Relaxed structures from a DFT study of the etch step (*O)(*Si)(*SiF)SiF + HF(g) → (*Si)(*SiF)SiF2···*OH (HF adding across the Si-O back bond; O inserted in one of its back bonds) on Si(100)-(2×1), with one F on each dimer atom

They can include metastable forms, forms that only their symmetry keeps from distorting, and reference structures, such as a clean host or a free molecule. Many lattices were held, and may come from another functional. Learned potentials proposed many of the starting structures, and made any amorphous part.

A slab (9 F, 17 H, 1 O and 56 Si atoms), relaxed in r2SCAN+rVV10 with the first 32 atoms held:
83
Lattice="10.8715 0 0 0 10.8715 0 0 0 25" pbc="T T F"
H 0.806 0.806 6.004
H 6.24 0.804 6
H 1.912 1.912 6.004
H 7.35 1.914 6
H 3.523 3.523 6.004
H 8.957 3.522 6
H 4.63 4.63 6.004
H 10.068 4.632 6
H 0.804 6.24 6
H 6.241 6.241 6.004
H 1.914 7.35 6
H 7.348 7.348 6.004
H 3.522 8.957 6
H 8.959 8.959 6.004
H 4.632 10.068 6
H 10.066 10.066 6.004
Si 0 0 6.927
Si 5.436 0 6.927
Si 2.718 2.718 6.927
Si 8.154 2.718 6.927
Si 0 5.436 6.927
Si 5.436 5.436 6.927
Si 2.718 8.154 6.927
Si 8.154 8.154 6.927
Si 4.077 1.359 8.286
Si 9.513 1.359 8.286
Si 1.359 4.077 8.286
Si 6.795 4.077 8.286
Si 4.077 6.795 8.286
Si 9.513 6.795 8.286
Si 1.359 9.513 8.286
Si 6.795 9.513 8.286
Si 8.133 0.02 9.64
Si 5.454 2.696 9.634
Si 10.865 2.73 9.637
Si 8.156 5.425 9.631
Si 2.699 5.455 9.64
Si 0.025 8.132 9.637
Si 5.41 8.179 9.646
Si 2.736 10.857 9.668
Si 4.111 4.104 10.918
Si 6.786 6.798 10.932
Si 9.525 9.518 10.916
Si 1.377 1.398 10.976
Si 9.492 4.058 11.019
Si 6.774 1.345 11.059
Si 1.373 6.805 11.064
Si 4.057 9.485 11.096
Si 8.149 8.172 12.235
Si 2.78 2.789 12.298
Si 5.435 5.451 12.278
Si 0.021 10.856 12.259
Si 8.154 2.698 12.42
Si 10.81 5.462 12.383
Si 5.409 -0.001 12.467
Si 2.755 8.077 12.522
Si 1.214 3.944 13.617
Si 9.476 1.21 13.692
Si 6.792 4.135 13.682
Si 9.442 6.862 13.702
Si 6.8 9.411 13.71
Si 1.324 9.543 13.73
Si 4.03 1.446 13.769
Si 4.066 6.552 13.833
Si 0.396 2.115 14.844
Si 2.197 0.5 14.933
Si 7.652 5.941 14.909
Si 5.885 7.6 14.899
Si 10.369 8.645 14.916
Si 8.596 10.293 14.927
Si 5.149 3.126 14.998
O 1.791 4.824 15.083
Si 3.534 4.785 15.655
H 1.264 4.489 15.843
F 5.791 2.479 16.32
F 0.107 2.777 16.297
F 8.072 5.54 16.407
F 5.602 8.089 16.401
F 10.753 8.225 16.418
F 8.25 10.714 16.433
F 2.544 0.149 16.455
F 3.802 5.935 16.732
F 2.996 3.675 16.756

A slab (9 F, 17 H, 1 O and 56 Si atoms), relaxed in r2SCAN+rVV10 with the first 32 atoms held:
83
Lattice="10.8715 0 0 0 10.8715 0 0 0 25" pbc="T T F"
H 0.806 0.806 6.004
H 6.24 0.804 6
H 1.912 1.912 6.004
H 7.35 1.914 6
H 3.523 3.523 6.004
H 8.957 3.522 6
H 4.63 4.63 6.004
H 10.068 4.632 6
H 0.804 6.24 6
H 6.241 6.241 6.004
H 1.914 7.35 6
H 7.348 7.348 6.004
H 3.522 8.957 6
H 8.959 8.959 6.004
H 4.632 10.068 6
H 10.066 10.066 6.004
Si 0 0 6.927
Si 5.436 0 6.927
Si 2.718 2.718 6.927
Si 8.154 2.718 6.927
Si 0 5.436 6.927
Si 5.436 5.436 6.927
Si 2.718 8.154 6.927
Si 8.154 8.154 6.927
Si 4.077 1.359 8.286
Si 9.513 1.359 8.286
Si 1.359 4.077 8.286
Si 6.795 4.077 8.286
Si 4.077 6.795 8.286
Si 9.513 6.795 8.286
Si 1.359 9.513 8.286
Si 6.795 9.513 8.286
Si 8.13 0.02 9.64
Si 5.447 2.703 9.643
Si 10.859 2.734 9.636
Si 8.17 5.418 9.631
Si 2.702 5.452 9.643
Si 0.028 8.125 9.64
Si 5.416 8.175 9.645
Si 2.736 10.858 9.653
Si 1.37 1.384 10.948
Si 4.083 4.088 10.944
Si 6.802 6.795 10.923
Si 9.519 9.51 10.911
Si 9.502 4.065 11.04
Si 6.776 1.353 11.062
Si 1.366 6.783 11.072
Si 4.07 9.505 11.079
Si 8.156 8.164 12.245
Si 0.012 10.859 12.233
Si 2.712 2.767 12.3
Si 5.461 5.438 12.261
Si 8.152 2.705 12.432
Si 10.843 5.424 12.431
Si 5.412 0.011 12.474
Si 2.729 8.127 12.478
Si 9.516 1.237 13.677
Si 1.248 3.946 13.746
Si 6.776 4.126 13.714
Si 4.209 6.759 13.737
Si 9.459 6.848 13.704
Si 6.848 9.462 13.713
Si 1.315 9.564 13.708
Si 4.003 1.442 13.759
Si 2.183 0.496 14.936
Si 0.393 2.116 14.916
Si 7.674 5.938 14.922
Si 5.991 7.67 14.928
Si 10.37 8.659 14.884
Si 8.638 10.34 14.915
Si 5.033 3.184 14.978
O 1.996 4.758 14.983
Si 3.574 5.084 15.246
F 2.551 8.008 16.033
F 0.012 2.526 16.419
F 5.54 2.662 16.409
F 8.076 5.547 16.425
F 5.626 8.06 16.438
F 10.811 8.269 16.405
F 8.281 10.747 16.424
F 2.536 0.12 16.455
H 1.77 8.044 16.543
F 3.733 5.512 16.768

A slab (9 F, 17 H, 1 O and 56 Si atoms), relaxed in r2SCAN+rVV10 with the first 32 atoms held:
83
Lattice="10.8715 0 0 0 10.8715 0 0 0 25" pbc="T T F"
H 0.806 0.806 6.004
H 6.24 0.804 6
H 1.912 1.912 6.004
H 7.35 1.914 6
H 3.523 3.523 6.004
H 8.957 3.522 6
H 4.63 4.63 6.004
H 10.068 4.632 6
H 0.804 6.24 6
H 6.241 6.241 6.004
H 1.914 7.35 6
H 7.348 7.348 6.004
H 3.522 8.957 6
H 8.959 8.959 6.004
H 4.632 10.068 6
H 10.066 10.066 6.004
Si 0 0 6.927
Si 5.436 0 6.927
Si 2.718 2.718 6.927
Si 8.154 2.718 6.927
Si 0 5.436 6.927
Si 5.436 5.436 6.927
Si 2.718 8.154 6.927
Si 8.154 8.154 6.927
Si 4.077 1.359 8.286
Si 9.513 1.359 8.286
Si 1.359 4.077 8.286
Si 6.795 4.077 8.286
Si 4.077 6.795 8.286
Si 9.513 6.795 8.286
Si 1.359 9.513 8.286
Si 6.795 9.513 8.286
Si 8.134 0.017 9.642
Si 5.449 2.701 9.638
Si 10.861 2.735 9.639
Si 8.174 5.419 9.628
Si 2.698 5.457 9.644
Si 0.026 8.126 9.644
Si 5.41 8.175 9.645
Si 2.732 10.856 9.65
Si 4.086 4.091 10.931
Si 6.808 6.8 10.915
Si 9.523 9.511 10.922
Si 1.367 1.376 10.95
Si 9.514 4.08 11.042
Si 6.776 1.353 11.057
Si 1.362 6.785 11.082
Si 4.049 9.494 11.078
Si 5.47 5.435 12.243
Si 8.155 8.161 12.249
Si 2.725 2.761 12.284
Si 0.018 10.855 12.254
Si 5.398 0.001 12.448
Si 8.161 2.716 12.41
Si 10.844 5.441 12.459
Si 2.705 8.13 12.504
Si 9.503 1.249 13.663
Si 3.998 1.421 13.738
Si 1.257 3.914 13.73
Si 6.793 4.13 13.693
Si 4.204 6.736 13.72
Si 9.456 6.878 13.737
Si 6.819 9.459 13.69
Si 1.279 9.55 13.765
Si 2.185 0.492 14.945
Si 0.382 2.104 14.915
Si 5.089 3.122 14.945
Si 7.669 5.939 14.924
Si 5.976 7.664 14.917
Si 8.58 10.377 14.886
O 2.045 4.678 15.009
Si 10.301 8.705 14.967
Si 3.657 5.011 15.214
H 1.486 6.127 15.517
F 1.519 7.072 15.612
F 0.005 2.566 16.404
F 5.606 2.602 16.37
F 8.056 5.531 16.425
F 5.573 8.064 16.414
F 8.182 10.827 16.372
F 2.594 0.142 16.453
F 10.462 8.484 16.542
F 3.797 5.481 16.726

A slab (9 F, 17 H, 1 O and 56 Si atoms), relaxed in r2SCAN+rVV10 with the first 32 atoms held:
83
Lattice="10.8715 0 0 0 10.8715 0 0 0 25" pbc="T T F"
H 0.806 0.806 6.004
H 6.24 0.804 6
H 1.912 1.912 6.004
H 7.35 1.914 6
H 3.523 3.523 6.004
H 8.957 3.522 6
H 4.63 4.63 6.004
H 10.068 4.632 6
H 0.804 6.24 6
H 6.241 6.241 6.004
H 1.914 7.35 6
H 7.348 7.348 6.004
H 3.522 8.957 6
H 8.959 8.959 6.004
H 4.632 10.068 6
H 10.066 10.066 6.004
Si 0 0 6.927
Si 5.436 0 6.927
Si 2.718 2.718 6.927
Si 8.154 2.718 6.927
Si 0 5.436 6.927
Si 5.436 5.436 6.927
Si 2.718 8.154 6.927
Si 8.154 8.154 6.927
Si 4.077 1.359 8.286
Si 9.513 1.359 8.286
Si 1.359 4.077 8.286
Si 6.795 4.077 8.286
Si 4.077 6.795 8.286
Si 9.513 6.795 8.286
Si 1.359 9.513 8.286
Si 6.795 9.513 8.286
Si 8.13 0.02 9.641
Si 5.45 2.701 9.642
Si 10.859 2.732 9.639
Si 8.168 5.419 9.63
Si 2.703 5.45 9.641
Si 0.027 8.127 9.642
Si 5.413 8.178 9.645
Si 2.734 10.858 9.653
Si 4.085 4.086 10.939
Si 6.801 6.798 10.921
Si 9.518 9.512 10.915
Si 1.371 1.381 10.954
Si 9.495 4.062 11.036
Si 6.778 1.353 11.065
Si 1.363 6.777 11.07
Si 4.07 9.509 11.081
Si 8.156 8.163 12.245
Si 0.008 10.861 12.245
Si 2.724 2.761 12.299
Si 5.463 5.435 12.255
Si 8.15 2.709 12.438
Si 10.832 5.42 12.423
Si 5.412 0.017 12.479
Si 2.727 8.123 12.471
Si 9.509 1.24 13.696
Si 1.253 3.946 13.725
Si 6.768 4.13 13.717
Si 4.209 6.756 13.728
Si 9.46 6.852 13.704
Si 6.851 9.466 13.71
Si 1.309 9.551 13.708
Si 4.012 1.449 13.774
Si 2.201 0.47 14.932
Si 0.424 2.101 14.893
O 1.982 4.79 14.948
Si 7.676 5.939 14.919
Si 5.991 7.672 14.918
Si 10.376 8.645 14.914
Si 8.643 10.33 14.922
Si 5.032 3.197 15.003
Si 3.558 5.088 15.251
F 2.544 0.023 16.432
F 0.117 2.55 16.429
F 5.585 2.685 16.417
F 8.075 5.542 16.421
F 5.596 8.066 16.421
F 10.765 8.254 16.42
F 8.275 10.741 16.428
F 3.674 5.633 16.737
F 2.721 2.853 17
H 1.812 2.915 17.199

A slab (9 F, 17 H, 1 O and 56 Si atoms), relaxed in r2SCAN+rVV10 with the first 32 atoms held:
83
Lattice="10.8715 0 0 0 10.8715 0 0 0 25" pbc="T T F"
H 0.806 0.806 6.004
H 6.24 0.804 6
H 1.912 1.912 6.004
H 7.35 1.914 6
H 3.523 3.523 6.004
H 8.958 3.522 6
H 4.63 4.63 6.004
H 10.068 4.632 6
H 0.804 6.24 6
H 6.241 6.241 6.004
H 7.348 7.348 6.004
H 1.914 7.35 6
H 3.522 8.958 6
H 8.959 8.959 6.004
H 4.632 10.068 6
H 10.066 10.066 6.004
Si 0 0 6.927
Si 5.436 0 6.927
Si 2.718 2.718 6.927
Si 8.154 2.718 6.927
Si 0 5.436 6.927
Si 5.436 5.436 6.927
Si 2.718 8.154 6.927
Si 8.154 8.154 6.927
Si 4.077 1.359 8.286
Si 9.513 1.359 8.286
Si 1.359 4.077 8.286
Si 6.795 4.077 8.286
Si 4.077 6.795 8.286
Si 9.513 6.795 8.286
Si 1.359 9.513 8.286
Si 6.795 9.513 8.286
Si 8.131 0.024 9.639
Si 5.453 2.708 9.638
Si 10.857 2.731 9.636
Si 8.153 5.424 9.634
Si 2.706 5.453 9.639
Si 0.034 8.129 9.637
Si 5.414 8.171 9.649
Si 2.739 10.846 9.66
Si 1.372 1.38 10.948
Si 4.106 4.109 10.937
Si 6.783 6.791 10.948
Si 9.528 9.517 10.903
Si 9.481 4.058 11.023
Si 6.776 1.361 11.057
Si 1.375 6.788 11.067
Si 4.068 9.484 11.095
Si 8.167 8.168 12.224
Si 0.011 10.862 12.247
Si 2.761 2.756 12.264
Si 5.44 5.442 12.318
Si 8.135 2.717 12.443
Si 10.825 5.431 12.379
Si 5.416 0.012 12.454
Si 2.735 8.096 12.52
Si 1.246 3.915 13.612
Si 9.501 1.241 13.689
Si 4.001 1.421 13.746
Si 9.457 6.843 13.679
Si 1.299 9.543 13.721
Si 6.871 9.485 13.673
Si 6.756 4.118 13.753
Si 4.194 6.739 13.848
Si 2.183 0.482 14.92
Si 0.413 2.124 14.855
O 1.992 4.772 14.892
Si 7.681 5.957 14.923
Si 6.028 7.723 14.913
Si 10.361 8.63 14.903
Si 8.643 10.33 14.916
Si 5.04 3.094 15.027
Si 3.924 5.136 15.612
H 1.469 4.807 15.711
F 0.124 2.72 16.326
F 2.556 0.134 16.44
F 5.648 2.442 16.363
F 5.33 5.54 16.393
F 8.182 5.587 16.398
F 5.666 8.247 16.384
F 10.759 8.211 16.401
F 8.27 10.731 16.422
F 3.018 5.339 16.927
